Relaxed surfaces of BeZnSi2N4 (I-4)

Miller indices refer to the conventional cell with roughly a = 4.2 Å, c = 8.2 Å. A slab's termination, or an adsorbate's site, needn't be the most stable one. Unless it was free, the lattice is the bulk crystal's, which may come from another functional.

A (110) slab (4 Be, 16 N, 8 Si and 4 Zn atoms), relaxed in r2SCAN with the first 16 atoms held:
32
Lattice="5.1019 0 0 -1.5786 4.8515 0 0 0 24.6187" pbc="T T F"
N 0.124 1.807 9.968
Be 0 0 10.117
Si 1.762 2.426 10.117
N 1.843 4.174 10.267
Si 2.551 0 11.616
N 2.452 1.74 11.58
Zn -0.789 2.426 11.616
N -0.713 4.408 11.653
N 1.886 4.233 12.966
Si 0 0 13.115
Be 1.762 2.426 13.115
N 0.082 1.748 13.265
Zn 2.551 0 14.614
Si -0.789 2.426 14.614
N -0.889 4.166 14.578
N 2.627 1.982 14.651
N 1.969 4.082 6.9
N 0.1 1.728 7.244
Si 4.893 0.06 7.349
Be 1.635 2.552 7.345
Zn 0.993 4.841 8.503
Si -0.785 2.415 8.577
N -0.838 4.157 8.584
N 2.632 1.961 8.661
N 0.124 1.8 15.98
Si 1.754 2.419 16.129
Be 5.082 0.002 16.201
N 1.861 4.161 16.334
Si 2.308 0.084 17.36
N 2.492 1.721 17.515
Zn 4.226 2.501 17.576
N -0.767 4.368 17.641

A (110) slab (8 Be, 32 N, 16 Si and 8 Zn atoms), relaxed in r2SCAN:
64
Lattice="5.9959 0 0 0 8.2563 0 0 0 25.9319" pbc="T T F"
N 4.272 0.89 7.161
Si 2.704 0.123 7.281
Be 5.457 8.187 7.456
N 5.987 4.664 7.636
N 2.635 6.69 7.653
Zn 4.282 5.599 8.025
Zn 1.529 2.14 8.23
Si 1.135 5.881 8.31
Si 4.491 2.216 8.373
N 5.926 3.307 8.427
N 0.089 7.287 8.536
N 3.147 3.224 8.552
N 4.59 1.065 9.791
N 1.515 5.106 9.819
Si 0.033 0.042 9.972
Si 2.981 4.17 9.977
Be 5.987 4.167 9.98
N 1.503 1.028 10.099
N 4.415 5.159 10.09
Be 3.084 0.317 10.271
Zn 1.521 6.27 11.416
Si 4.497 6.265 11.413
N 5.856 7.363 11.43
Si 1.492 2.14 11.472
Zn 4.503 2.151 11.483
N 0.142 3.229 11.51
N 2.842 3.227 11.463
N 3.164 7.412 11.508
N 1.527 1.043 12.832
N 4.53 5.176 12.791
Si 5.995 4.222 12.934
Be 0.003 0.064 12.972
Si 2.999 0.094 12.997
Be 2.995 4.192 12.96
N 4.464 1.048 13.141
N 1.471 5.171 13.1
N 5.83 3.283 14.424
Zn 4.491 6.279 14.448
N 2.856 7.357 14.422
Zn 1.477 2.142 14.516
Si 4.497 2.137 14.519
N 3.138 3.235 14.502
Si 1.506 6.268 14.46
N 0.156 7.355 14.469
Be 5.909 4.445 15.661
N 4.578 1.031 15.842
N 1.495 5.156 15.833
Si 0.017 0.042 15.955
Be 3.007 0.039 15.952
Si 2.965 4.17 15.96
N 1.483 0.978 16.112
N 4.404 5.193 16.141
N 2.909 3.159 17.396
N 5.847 7.352 17.38
N 3.068 7.435 17.505
Si 1.863 1.753 17.622
Si 4.503 6.345 17.559
Zn 1.469 6.269 17.702
Zn 4.712 1.47 17.907
N 3.007 0.536 18.296
N 0.363 2.562 18.279
Be 3.537 4.059 18.476
Si 0.294 4.251 18.651
N 4.722 5.018 18.771

A (102) slab (7 Be, 28 N, 14 Si and 7 Zn atoms), relaxed in r2SCAN with the first 24 atoms held:
56
Lattice="4.2398 0 0 0 11.8351 0 0 0 23.0618" pbc="T T F"
N 3.26 10.322 9.928
Si 0 2.88 10.07
N 3.1 4.216 10.111
Zn 0 5.839 10.07
N 3.048 7.425 10.065
Be 0 8.797 10.07
Si 0 11.756 10.07
N 3.311 1.392 10.176
N 1.14 2.885 11.407
Be 2.12 1.361 11.549
Si 2.12 4.32 11.549
Si 2.12 7.279 11.549
Zn 2.12 10.237 11.549
N 0.929 11.823 11.544
N 0.98 8.614 11.59
N 1.191 5.791 11.655
N 3.26 7.284 12.885
Zn 0 2.801 13.028
N 3.048 4.387 13.023
Be 0 5.76 13.028
Si 0 8.718 13.028
Si 0 11.677 13.028
N 3.1 1.178 13.069
N 3.311 10.19 13.134
N 3.488 1.47 6.905
N 3.034 10.532 7.104
N 3.278 4.393 7.154
N 3.219 7.248 7.208
Zn 4.109 9.005 7.156
Si 4.064 2.914 7.328
Be 4.009 11.806 7.287
Si 4.052 5.841 7.417
Zn 2.144 1.405 8.429
N 1.198 5.895 8.413
Si 2.139 10.341 8.515
N 0.974 3.064 8.599
Be 2.079 4.376 8.595
Si 2.141 7.403 8.55
N 1.196 8.827 8.639
N 0.986 11.669 8.629
N 1.138 11.673 14.407
Si 2.115 4.192 14.523
N 1.038 5.584 14.543
N 0.949 8.768 14.516
Si 2.152 1.266 14.591
N 1.175 2.76 14.627
Zn 2.13 7.216 14.563
Be 2.099 10.225 14.574
Be 4.047 2.729 15.7
Si 4.074 5.66 15.722
N 3.23 4.25 15.846
Si 4.009 8.713 15.782
N 3.166 1.433 15.92
N 3.012 9.966 16.05
Zn 4.03 11.601 15.963
N 3.523 7.146 16.18

A (101) slab (3 Be, 12 N, 6 Si and 3 Zn atoms), relaxed in r2SCAN with the first 8 atoms held:
24
Lattice="4.2398 0 0 -2.1199 4.6406 0 0 0 24.6986" pbc="T T F"
N 0.98 0.311 10.742
Si 0 3.672 11.128
N -0.929 2.296 11.703
Si 0 0.868 12.071
N 1.14 4.103 12.394
Be 2.12 2.704 13.014
N 0.929 1.401 13.447
Zn 0 4.54 13.957
N 1.089 2.315 7.034
Si 1.898 1.034 7.644
N -0.962 4.211 7.955
Si 0.009 2.826 8.209
N 3.29 1.363 8.6
Be 2.068 4.582 9.16
N 0.905 3.326 9.691
Zn 2.117 1.851 10.175
N -1.154 3.018 14.521
Si -0.007 1.759 14.873
N 3.327 0.383 15.523
Si 2.18 3.596 15.905
N 1.165 2.167 16.186
Be 1.948 0.681 16.481
N -1.086 4.147 17.194
Zn 0.063 2.756 17.678

A (112) slab (5 Be, 20 N, 10 Si and 5 Zn atoms), relaxed in r2SCAN with the first 16 atoms held:
40
Lattice="5.1019 0 0 0 5.9959 0 0 0 26.0604" pbc="T T F"
N 0.889 1.535 11.813
N 3.259 5.846 11.822
N 3.216 3.147 11.88
N 0.713 4.461 12.055
Be 1.579 0 12.499
Zn 4.13 1.499 12.499
Si 1.579 2.998 12.499
Si 4.13 4.497 12.499
N 1.497 2.849 14.247
N 4.229 4.533 14.239
N 1.454 0.149 14.306
N 4.053 1.463 14.481
Si 4.919 0 14.925
Si 2.368 1.499 14.925
Be 4.919 2.998 14.925
Zn 2.368 4.497 14.925
N 1.691 3.13 7.128
N 1.617 5.8 7.114
N 4.247 4.494 7.171
Zn 2.299 1.433 7.568
Si 2.583 4.531 7.6
Be 0.162 5.717 7.742
Si 0.18 3.355 7.762
N 4.974 0.16 9.439
N 5.009 2.837 9.382
N 2.698 4.511 9.41
N 2.495 1.47 9.629
Si 0.815 1.494 10.064
Be 3.325 3.008 10.062
Zn 0.852 4.525 10.1
Si 3.334 5.991 10.067
N 4.823 3.1 16.435
N 4.801 5.845 16.708
N 2.496 1.573 16.817
N 2.187 4.495 17.123
Be 3.126 5.968 17.135
Zn 0.571 1.551 17.298
Si 0.397 4.343 17.443
Si 3.391 3.17 17.46
N 4.452 3.776 18.724
